Relaxed surfaces of ReAlGe (P4/nmm)

Miller indices refer to the conventional cell with roughly a = 3.2 Å, c = 8.2 Å. A slab's termination, or an adsorbate's site, needn't be the most stable one. Unless it was free, the lattice is the bulk crystal's, which may come from another functional.

A (001) slab (4 Al, 4 Ge and 4 Re atoms), relaxed in r2SCAN:
12
Lattice="3.2469 0 0 0 3.2469 0 0 0 29.3252" pbc="T T F"
Ge 0.812 0.812 7.281
Re 2.435 2.435 8.559
Al 0.812 0.812 9.898
Al 2.435 2.435 11.257
Re 0.812 0.812 12.678
Ge 2.435 2.435 13.905
Ge 0.812 0.812 15.42
Re 2.435 2.435 16.648
Al 0.812 0.812 18.068
Al 2.435 2.435 19.428
Re 0.812 0.812 20.766
Ge 2.435 2.435 22.044
